Relaxed structures from a DFT study of Mg on Zn's site at the intrinsic stacking fault on (111) in ZnSe (F-43m)

They can include metastable forms and reference structures, such as a clean host or a free molecule. Learned potentials proposed many of the starting structures, and made any amorphous part.

A guest at one site (MgSe96Zn95), relaxed in r2SCAN:
192
Lattice="12.0207 -6.9402 0 0 13.8803 0 0 0 26.1967" pbc="T T T"
Se 6.01 -3.47 2.438
Se 10.019 -3.471 2.441
Se 0 0 2.44
Se 4.007 0 2.44
Se 8.014 0 2.438
Se 2.004 3.47 2.44
Se 6.009 3.469 2.441
Se 10.018 3.47 2.438
Se 0 6.94 2.438
Se 4.007 6.94 2.438
Se 8.014 6.94 2.438
Se 2.004 10.412 2.441
Zn 8.013 -4.626 3.254
Zn 2.004 -1.155 3.259
Zn 6.011 -1.157 3.256
Zn 10.017 -1.156 3.254
Zn 0.001 2.313 3.259
Zn 4.006 2.313 3.259
Zn 8.015 2.314 3.254
Zn 2.004 5.784 3.256
Zn 6.011 5.784 3.254
Zn 10.017 5.783 3.256
Zn 0 9.253 3.254
Zn 4.007 9.253 3.254
Se 8.012 -4.625 5.707
Se 2.004 -1.155 5.712
Se 6.01 -1.157 5.709
Se 10.015 -1.156 5.707
Se 0.002 2.313 5.712
Se 4.006 2.313 5.712
Se 8.016 2.315 5.707
Se 2.004 5.783 5.709
Se 6.013 5.784 5.707
Se 10.018 5.784 5.709
Se 0.001 9.251 5.707
Se 4.006 9.251 5.707
Zn 10.014 -5.781 6.521
Zn 8.013 -2.313 6.527
Zn 12.018 -2.312 6.521
Zn 2.004 1.157 6.538
Zn 6.014 1.159 6.521
Zn 10.017 1.157 6.525
Zn 4.01 4.628 6.521
Zn 8.015 4.627 6.527
Zn 2.004 8.096 6.527
Zn 6.011 8.097 6.525
Zn 0 11.563 6.521
Zn 4.007 11.563 6.521
Se 10.009 -5.779 8.973
Se 8.013 -2.313 8.981
Se 12.013 -2.309 8.973
Se 2.004 1.157 8.994
Se 6.018 1.161 8.973
Se 10.017 1.157 8.977
Se 4.015 4.631 8.973
Se 8.015 4.627 8.981
Se 2.004 8.096 8.981
Se 6.011 8.097 8.977
Se 0 11.558 8.973
Se 4.007 11.558 8.973
Zn 10.016 -3.469 9.806
Zn 4.024 -0.01 9.785
Zn 8.016 0 9.803
Zn 2.004 3.49 9.785
Zn 6.012 3.471 9.806
Zn 10.016 3.468 9.803
Zn -0.001 6.942 9.803
Zn 4.008 6.942 9.803
Zn 8.012 6.94 9.803
Zn 12.004 6.93 9.785
Zn 2.004 10.409 9.806
Zn 6.012 10.408 9.803
Se 4.082 -0.043 12.236
Se 2.004 3.556 12.236
Se 11.946 6.897 12.236
Se 10.021 -3.472 12.266
Se 8.031 -0.006 12.262
Se 12.018 0.018 12.262
Se 6.006 3.467 12.266
Se 10.003 3.458 12.262
Se 7.996 6.934 12.262
Se 4.01 6.958 12.262
Se 2.004 10.415 12.266
Se 6.025 10.398 12.262
Zn 8.018 -2.316 13.091
Zn 12.011 -2.287 13.091
Mg 2.003 1.156 13.079
Zn 6.039 1.152 13.091
Zn 10.017 1.157 13.096
Zn 8.009 4.624 13.091
Zn 12.002 4.604 13.091
Zn 4.017 4.654 13.091
Zn 2.003 8.102 13.091
Zn 6.01 8.097 13.096
Zn 9.989 8.092 13.091
Zn 4.025 11.544 13.091
Se 8.014 -2.314 15.55
Se 8.013 4.626 15.55
Se 2.003 8.097 15.55
Se 4.009 -2.314 15.551
Se 2.003 1.156 15.63
Se 6.012 1.155 15.551
Se 10.017 1.157 15.554
Se 0 4.628 15.551
Se 4.006 4.628 15.551
Se 12.019 4.626 15.551
Se 6.01 8.097 15.554
Se 10.016 8.095 15.551
Zn 6.011 -3.47 16.372
Zn 10.017 -3.47 16.37
Zn 4.017 -0.006 16.393
Zn 8.014 -0.001 16.372
Zn 2.003 3.482 16.393
Zn 6.01 3.47 16.37
Zn 10.016 3.47 16.372
Zn 0 6.941 16.372
Zn 4.006 6.941 16.372
Zn 8.013 6.939 16.372
Zn 12.01 6.934 16.393
Zn 2.003 10.41 16.37
Se 6.012 -3.471 18.825
Se 10.018 -3.471 18.823
Se 4.014 -0.004 18.842
Se 8.015 -0.002 18.825
Se 2.003 3.479 18.842
Se 6.009 3.469 18.823
Se 10.015 3.47 18.825
Se 0.001 6.942 18.825
Se 4.006 6.942 18.825
Se 8.012 6.939 18.825
Se 12.013 6.936 18.842
Se 2.003 10.411 18.823
Zn 8.015 -4.628 19.641
Zn 2.004 -1.158 19.645
Zn 10.019 -1.157 19.641
Zn -0.001 2.314 19.646
Zn 4.008 2.314 19.645
Zn 8.012 2.312 19.641
Zn 6.008 5.783 19.641
Zn 0 9.256 19.641
Zn 4.007 9.255 19.641
Zn 6.017 -1.161 19.651
Zn 2.003 5.791 19.651
Zn 10.01 5.779 19.651
Se 8.015 -4.627 22.095
Se 2.004 -1.157 22.099
Se 6.013 -1.158 22.102
Se 10.018 -1.157 22.095
Se 0 2.314 22.099
Se 4.008 2.314 22.099
Se 8.013 2.313 22.095
Se 2.004 5.787 22.102
Se 6.009 5.783 22.095
Se 10.014 5.782 22.102
Se 0 9.255 22.095
Se 4.007 9.255 22.095
Zn 10.017 -5.784 22.914
Zn 4.007 -2.314 22.914
Zn 8.017 -2.315 22.915
Zn 2.004 1.157 22.914
Zn 6.011 1.156 22.914
Zn 10.017 1.157 22.911
Zn 0 4.627 22.914
Zn 4.007 4.627 22.914
Zn 8.011 4.625 22.915
Zn 2.004 8.101 22.915
Zn 6.01 8.097 22.911
Zn 0 11.567 22.914
Se 10.017 -5.784 25.367
Se 4.007 -2.313 25.367
Se 8.016 -2.314 25.368
Se 2.004 1.157 25.367
Se 6.01 1.157 25.367
Se 10.017 1.157 25.365
Se 0 4.627 25.367
Se 4.007 4.627 25.367
Se 8.012 4.626 25.368
Se 2.004 8.099 25.368
Se 6.01 8.097 25.365
Se 0 11.567 25.367
Zn 6.011 -3.47 26.182
Zn 10.019 -3.471 26.185
Zn 0 0 26.184
Zn 4.007 0 26.184
Zn 8.014 0 26.182
Zn 2.004 3.47 26.184
Zn 6.009 3.469 26.185
Zn 10.017 3.47 26.182
Zn 0 6.941 26.182
Zn 4.007 6.941 26.182
Zn 8.014 6.94 26.182
Zn 2.004 10.412 26.185

A guest at one site (MgSe96Zn95), relaxed in r2SCAN:
192
Lattice="12.0207 -6.9402 0 0 13.8803 0 0 0 26.1967" pbc="T T T"
Se 6.005 -3.467 2.434
Se 10.017 -3.471 2.437
Se 0 0 2.438
Se 4.007 0 2.437
Se 8.014 0 2.441
Se 2.004 3.469 2.437
Se 6.016 3.473 2.434
Se 10.018 3.47 2.437
Se 0 6.934 2.434
Se 4.007 6.94 2.441
Se 8.015 6.941 2.437
Se 2.003 10.41 2.437
Zn 8.009 -4.624 3.244
Zn 4.013 2.317 3.245
Zn 0 9.247 3.244
Zn 2.004 -1.157 3.255
Zn 6.009 -1.155 3.256
Zn 10.017 -1.159 3.256
Zn 0 2.313 3.255
Zn 8.016 2.314 3.256
Zn 2.004 5.781 3.256
Zn 6.012 5.785 3.256
Zn 10.017 5.783 3.255
Zn 4.005 9.254 3.256
Se 8.001 -4.619 5.695
Se 2.003 -1.156 5.709
Se 6.007 -1.154 5.71
Se 10.017 -1.162 5.71
Se 0 2.312 5.709
Se 4.021 2.321 5.695
Se 8.018 2.315 5.71
Se 2.004 5.779 5.71
Se 6.015 5.786 5.71
Se 10.019 5.784 5.709
Se 0 9.238 5.695
Se 4.003 9.255 5.71
Zn 10.001 -5.774 6.506
Zn 4.005 -2.312 6.531
Zn 8.01 -2.311 6.526
Zn 2.02 1.166 6.506
Zn 6.015 1.159 6.526
Zn 10.018 1.152 6.526
Zn 0.001 4.624 6.531
Zn 4.011 4.629 6.526
Zn 8.017 4.628 6.531
Zn 2.004 8.092 6.526
Zn 6.007 8.099 6.526
Zn 0.001 11.548 6.506
Se 9.948 -5.743 8.953
Se 4.003 -2.311 8.986
Se 8 -2.303 8.98
Se 10.016 1.139 8.98
Se 2.074 1.197 8.953
Se 6.027 1.164 8.98
Se 0 4.622 8.986
Se 4.022 4.637 8.98
Se 8.019 4.629 8.986
Se 2.006 8.079 8.98
Se 5.994 8.104 8.98
Se 0 11.486 8.953
Zn 6.006 -3.467 9.809
Zn 9.999 -3.45 9.806
Mg 0 0 9.809
Zn 4.034 0.006 9.805
Zn 8.014 0 9.81
Zn 10.01 3.444 9.806
Zn 2.022 3.49 9.806
Zn 6.016 3.473 9.809
Zn 0.001 6.934 9.809
Zn 4.007 6.94 9.81
Zn 7.987 6.946 9.806
Zn 2.012 10.384 9.805
Se 6.01 -3.47 12.268
Se 10.016 -3.47 12.267
Se 4.008 0.001 12.267
Se 8.014 0 12.268
Se 2.005 3.47 12.267
Se 6.011 3.47 12.268
Se 10.018 3.469 12.267
Se 0 6.94 12.268
Se 4.007 6.94 12.268
Se 8.013 6.941 12.267
Se 2.003 10.409 12.267
Se 0 0 12.353
Zn 10.005 -5.776 13.117
Zn 4.007 -2.313 13.093
Zn 8.014 -2.313 13.093
Zn 2.016 1.164 13.117
Zn 6.011 1.156 13.093
Zn 10.017 1.156 13.093
Zn 0 4.626 13.093
Zn 4.007 4.627 13.094
Zn 8.014 4.627 13.093
Zn 2.004 8.096 13.093
Zn 6.01 8.096 13.094
Zn 0 11.552 13.117
Se 10.011 -5.78 15.57
Se 4.006 -2.313 15.552
Se 8.013 -2.313 15.552
Se 2.011 1.16 15.57
Se 6.012 1.157 15.552
Se 10.017 1.155 15.552
Se 0 4.626 15.552
Se 4.008 4.627 15.552
Se 8.015 4.627 15.552
Se 2.004 8.096 15.552
Se 6.01 8.097 15.552
Se 0 11.559 15.57
Zn 6.01 -3.47 16.371
Zn 10.016 -3.465 16.378
Zn 0 0 16.37
Zn 4.013 -0.002 16.378
Zn 8.014 0 16.371
Zn 2.005 3.476 16.378
Zn 6.011 3.47 16.371
Zn 10.014 3.466 16.378
Zn 0 6.939 16.371
Zn 4.007 6.94 16.371
Zn 8.009 6.938 16.378
Zn 2.008 10.406 16.378
Se 6.011 -3.471 18.824
Se 10.017 -3.468 18.829
Se 0 0 18.825
Se 4.009 -0.001 18.829
Se 8.014 0 18.824
Se 2.004 3.472 18.829
Se 6.01 3.47 18.824
Se 10.016 3.469 18.829
Se 0 6.941 18.824
Se 4.007 6.94 18.824
Se 8.012 6.939 18.829
Se 2.006 10.409 18.829
Zn 8.014 -4.627 19.642
Zn 2.003 -1.157 19.642
Zn 6.013 -1.158 19.643
Zn 10.018 -1.154 19.643
Zn 0 2.313 19.642
Zn 4.007 2.313 19.642
Zn 8.012 2.312 19.643
Zn 2.004 5.786 19.643
Zn 6.009 5.782 19.643
Zn 10.018 5.784 19.642
Zn 0 9.253 19.642
Zn 4.009 9.252 19.643
Se 8.014 -4.627 22.096
Se 2.003 -1.157 22.095
Se 6.012 -1.157 22.096
Se 10.017 -1.156 22.096
Se 0 2.313 22.095
Se 4.007 2.313 22.096
Se 8.013 2.313 22.096
Se 2.004 5.784 22.096
Se 6.01 5.783 22.096
Se 10.018 5.783 22.095
Se 0 9.253 22.096
Se 4.008 9.253 22.096
Zn 10.018 -5.784 22.912
Zn 4.007 -2.313 22.91
Zn 8.015 -2.314 22.913
Zn 2.004 1.156 22.912
Zn 6.01 1.156 22.913
Zn 10.017 1.157 22.913
Zn 0 4.626 22.91
Zn 4.007 4.627 22.913
Zn 8.014 4.627 22.91
Zn 2.004 8.097 22.913
Zn 6.011 8.096 22.913
Zn 0 11.567 22.912
Se 10.018 -5.784 25.365
Se 4.006 -2.313 25.362
Se 8.014 -2.313 25.366
Se 2.004 1.156 25.365
Se 6.011 1.156 25.366
Se 10.017 1.156 25.366
Se 0 4.625 25.362
Se 4.007 4.627 25.366
Se 8.015 4.627 25.362
Se 2.004 8.096 25.366
Se 6.01 8.097 25.366
Se 0 11.567 25.365
Zn 6.009 -3.469 26.179
Zn 10.018 -3.47 26.181
Zn 0 0 26.182
Zn 4.007 0 26.181
Zn 8.014 0 26.184
Zn 2.004 3.47 26.181
Zn 6.013 3.471 26.179
Zn 10.018 3.47 26.181
Zn 0 6.938 26.179
Zn 4.007 6.94 26.184
Zn 8.014 6.94 26.181
Zn 2.004 10.41 26.181

A guest at one site (MgSe96Zn95), relaxed in r2SCAN:
192
Lattice="12.0207 -6.9402 0 0 13.8803 0 0 0 26.1967" pbc="T T T"
Se 6.013 -3.471 2.443
Se 10.018 -3.47 2.443
Se 0 0 2.443
Se 4.007 0 2.443
Se 8.014 0 2.439
Se 2.004 3.47 2.443
Se 6.009 3.469 2.443
Se 10.018 3.47 2.443
Se 0 6.942 2.443
Se 4.007 6.94 2.439
Se 8.014 6.94 2.443
Se 2.004 10.41 2.443
Zn 8.016 -4.628 3.26
Zn 2.004 -1.157 3.259
Zn 6.011 -1.157 3.257
Zn 10.018 -1.156 3.257
Zn 0 2.313 3.259
Zn 4.006 2.312 3.26
Zn 8.014 2.313 3.257
Zn 2.004 5.784 3.257
Zn 6.01 5.783 3.257
Zn 10.018 5.783 3.259
Zn 0 9.255 3.26
Zn 4.008 9.253 3.257
Se 8.016 -4.628 5.713
Se 2.003 -1.157 5.713
Se 6.011 -1.156 5.71
Se 10.017 -1.157 5.71
Se 0 2.313 5.713
Se 4.006 2.312 5.713
Se 8.014 2.313 5.71
Se 2.004 5.783 5.71
Se 6.01 5.784 5.71
Se 10.018 5.783 5.713
Se 0 9.255 5.713
Se 4.007 9.253 5.71
Zn 10.019 -5.784 6.532
Zn 4.008 -2.314 6.525
Zn 8.014 -2.313 6.526
Zn 2.003 1.156 6.532
Zn 6.011 1.157 6.526
Zn 10.018 1.156 6.526
Zn 0 4.628 6.525
Zn 4.008 4.627 6.526
Zn 8.013 4.626 6.525
Zn 2.004 8.096 6.526
Zn 6.01 8.097 6.526
Zn 0 11.568 6.532
Se 10.019 -5.784 8.985
Se 4.009 -2.315 8.977
Se 8.013 -2.313 8.979
Se 2.003 1.156 8.985
Se 6.012 1.158 8.979
Se 10.018 1.155 8.979
Se 0 4.628 8.977
Se 4.009 4.627 8.979
Se 8.013 4.626 8.977
Se 2.004 8.095 8.979
Se 6.009 8.098 8.979
Se 0 11.568 8.985
Zn 6.011 -3.47 9.804
Zn 10.017 -3.467 9.798
Zn 0.001 0 9.815
Zn 4.011 -0.002 9.798
Zn 8.014 0 9.802
Zn 2.004 3.473 9.798
Zn 6.011 3.47 9.804
Zn 10.015 3.468 9.798
Zn 0 6.94 9.804
Zn 4.007 6.94 9.802
Zn 8.011 6.938 9.798
Zn 2.007 10.408 9.798
Se 6.012 -3.471 12.263
Se 10.017 -3.461 12.255
Se 0 0 12.277
Se 4.015 -0.005 12.255
Se 8.014 0 12.26
Se 2.004 3.479 12.255
Se 6.009 3.469 12.263
Se 10.01 3.465 12.255
Se 0 6.942 12.263
Se 4.007 6.94 12.26
Se 8.006 6.935 12.255
Se 2.012 10.405 12.255
Zn 10 -5.774 13.069
Zn 4.009 -2.315 13.089
Zn 8.013 -2.311 13.088
Zn 2.021 1.166 13.069
Zn 6.013 1.156 13.088
Zn 10.016 1.155 13.088
Zn 0 4.629 13.089
Zn 4.008 4.629 13.088
Zn 8.012 4.626 13.089
Zn 2.005 8.095 13.088
Zn 6.008 8.096 13.088
Zn 0 11.547 13.069
Se 9.942 -5.74 15.519
Se 4.004 -2.312 15.549
Se 8.001 -2.302 15.546
Se 10.014 1.139 15.546
Se 2.079 1.2 15.519
Se 6.027 1.162 15.546
Se 0 4.623 15.549
Se 4.021 4.638 15.546
Se 8.017 4.628 15.549
Se 2.007 8.079 15.546
Se 5.994 8.103 15.546
Se 0 11.48 15.519
Zn 6.007 -3.468 16.369
Zn 10.002 -3.447 16.369
Mg 0 0 16.353
Zn 4.035 0.002 16.369
Zn 8.014 0 16.375
Zn 10.006 3.444 16.369
Zn 2.02 3.493 16.369
Zn 6.015 3.472 16.37
Zn 0 6.936 16.37
Zn 4.007 6.94 16.375
Zn 7.986 6.943 16.369
Zn 2.016 10.384 16.369
Se 6.011 -3.47 18.823
Se 10.019 -3.469 18.824
Se 4.008 -0.002 18.824
Se 8.014 0 18.827
Se 2.003 3.472 18.824
Se 6.011 3.47 18.823
Se 10.016 3.47 18.824
Se 0 6.94 18.823
Se 4.007 6.94 18.827
Se 8.013 6.938 18.824
Se 2.006 10.41 18.824
Se 0 0 18.9
Zn 8.015 -4.627 19.64
Zn 6.011 -1.158 19.643
Zn 10.018 -1.156 19.643
Zn 4.007 2.313 19.64
Zn 8.013 2.313 19.643
Zn 2.003 5.784 19.644
Zn 6.011 5.782 19.643
Zn 0 9.254 19.64
Zn 4.008 9.253 19.643
Zn 2.014 -1.162 19.665
Zn 0.001 2.325 19.665
Zn 10.008 5.778 19.665
Se 8.015 -4.627 22.094
Se 2.011 -1.161 22.114
Se 6.012 -1.158 22.097
Se 10.018 -1.155 22.097
Se 0.001 2.322 22.114
Se 4.007 2.313 22.095
Se 8.012 2.313 22.097
Se 2.003 5.785 22.097
Se 6.01 5.782 22.097
Se 10.01 5.779 22.114
Se 0 9.254 22.095
Se 4.009 9.253 22.097
Zn 10.017 -5.783 22.917
Zn 4.014 -2.318 22.923
Zn 8.016 -2.314 22.913
Zn 2.005 1.157 22.918
Zn 6.009 1.155 22.913
Zn 10.017 1.159 22.913
Zn 0.001 4.635 22.923
Zn 4.006 4.626 22.913
Zn 8.007 4.623 22.923
Zn 2.004 8.099 22.913
Zn 6.012 8.095 22.913
Zn 0.001 11.566 22.918
Se 10.017 -5.783 25.371
Se 4.01 -2.315 25.374
Se 8.015 -2.314 25.367
Se 2.004 1.157 25.371
Se 6.01 1.156 25.367
Se 10.018 1.158 25.367
Se 0 4.63 25.374
Se 4.006 4.626 25.367
Se 8.011 4.625 25.374
Se 2.004 8.098 25.367
Se 6.012 8.096 25.367
Se 0 11.566 25.371
Zn 6.014 -3.472 26.187
Zn 10.018 -3.47 26.186
Zn 0.001 0 26.186
Zn 4.008 -0.001 26.186
Zn 8.014 0 26.182
Zn 2.004 3.47 26.186
Zn 6.008 3.468 26.187
Zn 10.017 3.47 26.186
Zn 0 6.944 26.187
Zn 4.007 6.94 26.182
Zn 8.014 6.94 26.186
Zn 2.004 10.41 26.186

A guest at one site (MgSe96Zn95), relaxed in r2SCAN:
192
Lattice="12.0207 -6.9402 0 0 13.8803 0 0 0 26.1967" pbc="T T T"
Zn 4.02 -0.007 0.015
Zn 2.004 3.485 0.015
Zn 12.009 6.933 0.015
Se 6.013 -3.471 2.443
Se 10.019 -3.471 2.441
Se 8.016 -0.001 2.443
Se 6.01 3.47 2.441
Se 10.016 3.469 2.443
Se 0.001 6.942 2.443
Se 4.007 6.942 2.443
Se 8.013 6.939 2.443
Se 2.004 10.411 2.441
Se 4.016 -0.005 2.463
Se 2.004 3.479 2.463
Se 12.013 6.935 2.463
Zn 8.016 -4.628 3.26
Zn 2.004 -1.158 3.265
Zn 6.019 -1.161 3.27
Zn 10.02 -1.157 3.26
Zn -0.001 2.314 3.265
Zn 4.009 2.314 3.265
Zn 8.013 2.312 3.26
Zn 2.004 5.793 3.27
Zn 6.009 5.783 3.26
Zn 10.01 5.779 3.27
Zn 0 9.255 3.26
Zn 4.008 9.255 3.26
Se 8.015 -4.627 5.713
Se 2.004 -1.158 5.718
Se 6.014 -1.159 5.721
Se 10.019 -1.157 5.713
Se 0 2.314 5.718
Se 4.008 2.314 5.718
Se 8.013 2.313 5.713
Se 2.004 5.787 5.721
Se 6.01 5.783 5.713
Se 10.014 5.782 5.721
Se 0 9.254 5.713
Se 4.007 9.254 5.713
Zn 10.017 -5.784 6.533
Zn 4.008 -2.314 6.533
Zn 8.018 -2.315 6.534
Zn 2.004 1.157 6.532
Zn 6.011 1.156 6.533
Zn 10.018 1.157 6.529
Zn 0 4.627 6.533
Zn 4.007 4.627 6.533
Zn 8.011 4.625 6.534
Zn 2.004 8.101 6.534
Zn 6.011 8.097 6.529
Zn 0 11.566 6.533
Se 10.018 -5.783 8.985
Se 4.007 -2.314 8.985
Se 8.015 -2.314 8.986
Se 2.004 1.157 8.985
Se 6.011 1.157 8.985
Se 10.018 1.157 8.982
Se 0 4.627 8.985
Se 4.007 4.627 8.985
Se 8.013 4.626 8.986
Se 2.004 8.098 8.986
Se 6.011 8.097 8.982
Se 0 11.567 8.985
Zn 6.011 -3.471 9.805
Zn 10.018 -3.47 9.808
Zn 0.001 0 9.806
Zn 4.007 0 9.806
Zn 8.015 0 9.805
Zn 2.004 3.47 9.806
Zn 6.01 3.47 9.808
Zn 10.018 3.469 9.805
Zn 0 6.941 9.805
Zn 4.008 6.941 9.805
Zn 8.014 6.94 9.805
Zn 2.004 10.411 9.808
Se 6.01 -3.471 12.263
Se 10.017 -3.47 12.266
Se 0.001 0 12.265
Se 4.007 0 12.265
Se 8.015 0.001 12.264
Se 2.004 3.47 12.265
Se 6.011 3.47 12.266
Se 10.018 3.469 12.264
Se -0.001 6.94 12.263
Se 4.008 6.94 12.264
Se 8.014 6.941 12.263
Se 2.004 10.41 12.266
Zn 10.018 -5.784 13.088
Zn 4.008 -2.313 13.088
Zn 8.012 -2.312 13.086
Zn 2.004 1.157 13.089
Zn 6.011 1.156 13.088
Zn 10.018 1.157 13.09
Zn 0.001 4.627 13.088
Zn 4.007 4.627 13.088
Zn 8.016 4.628 13.086
Zn 2.004 8.095 13.086
Zn 6.011 8.097 13.09
Zn 0 11.567 13.088
Se 10.018 -5.783 15.545
Se 4.007 -2.313 15.545
Se 8.009 -2.31 15.543
Se 2.004 1.157 15.547
Se 6.01 1.157 15.545
Se 10.018 1.157 15.548
Se 0 4.626 15.545
Se 4.008 4.626 15.545
Se 8.02 4.63 15.543
Se 2.004 8.091 15.543
Se 6.011 8.097 15.548
Se 0.001 11.567 15.545
Zn 6.009 -3.47 16.366
Zn 10.012 -3.467 16.355
Zn 0 0 16.366
Zn 4.008 0 16.365
Zn 8.013 0.002 16.366
Zn 2.004 3.47 16.366
Zn 6.017 3.474 16.355
Zn 10.02 3.471 16.366
Zn 0 6.938 16.366
Zn 4.008 6.938 16.366
Zn 8.016 6.942 16.366
Zn 2.004 10.404 16.355
Se 6.007 -3.468 18.819
Se 10.004 -3.462 18.805
Se 0.002 0.001 18.818
Se 4.006 0.001 18.818
Se 8.011 0.003 18.819
Se 2.004 3.469 18.818
Se 6.024 3.478 18.805
Se 10.022 3.472 18.819
Se 0 6.936 18.819
Se 4.008 6.936 18.819
Se 8.018 6.943 18.819
Se 2.004 10.395 18.805
Zn 8.011 -4.625 19.636
Zn 12.004 -4.617 19.616
Zn 6.009 -1.155 19.639
Zn 10.014 -1.154 19.636
Zn 4.024 2.323 19.616
Zn 8.018 2.316 19.636
Zn 2.004 5.781 19.639
Zn 6.014 5.786 19.636
Zn 10.02 5.785 19.639
Zn 0 9.249 19.636
Zn 4.007 9.249 19.636
Zn 2.004 12.705 19.616
Se 11.951 -4.586 22.063
Se 6.008 -1.155 22.094
Se 10.004 -1.146 22.09
Se 8.03 2.32 22.09
Se 12.019 2.297 22.09
Se 4.077 2.353 22.063
Se 2.004 5.78 22.094
Se 6.024 5.794 22.09
Se 10.021 5.785 22.094
Se 4.01 9.237 22.09
Se 7.999 9.26 22.09
Se 2.004 12.643 22.063
Zn 8.01 -2.311 22.913
Zn 12.005 -2.292 22.91
Mg 2.003 1.157 22.915
Zn 6.037 1.16 22.91
Zn 10.018 1.157 22.915
Zn 4.023 4.648 22.91
Zn 8.019 4.629 22.913
Zn 12.011 4.602 22.91
Zn 2.004 8.092 22.913
Zn 6.011 8.097 22.915
Zn 9.991 8.1 22.911
Zn 4.017 11.543 22.91
Se 4.009 -2.313 25.367
Se 8.015 -2.314 25.367
Se 6.012 1.155 25.367
Se 10.018 1.157 25.369
Se 0.001 4.628 25.367
Se 4.007 4.628 25.367
Se 8.014 4.627 25.367
Se 12.02 4.627 25.367
Se 2.004 8.097 25.367
Se 6.011 8.097 25.369
Se 10.017 8.095 25.367
Se 2.004 1.157 25.456
Zn 6.012 -3.47 26.186
Zn 10.018 -3.471 26.184
Zn 8.015 -0.001 26.186
Zn 6.01 3.47 26.184
Zn 10.017 3.47 26.186
Zn 0.001 6.941 26.186
Zn 4.007 6.941 26.186
Zn 8.014 6.94 26.186
Zn 2.004 10.411 26.184
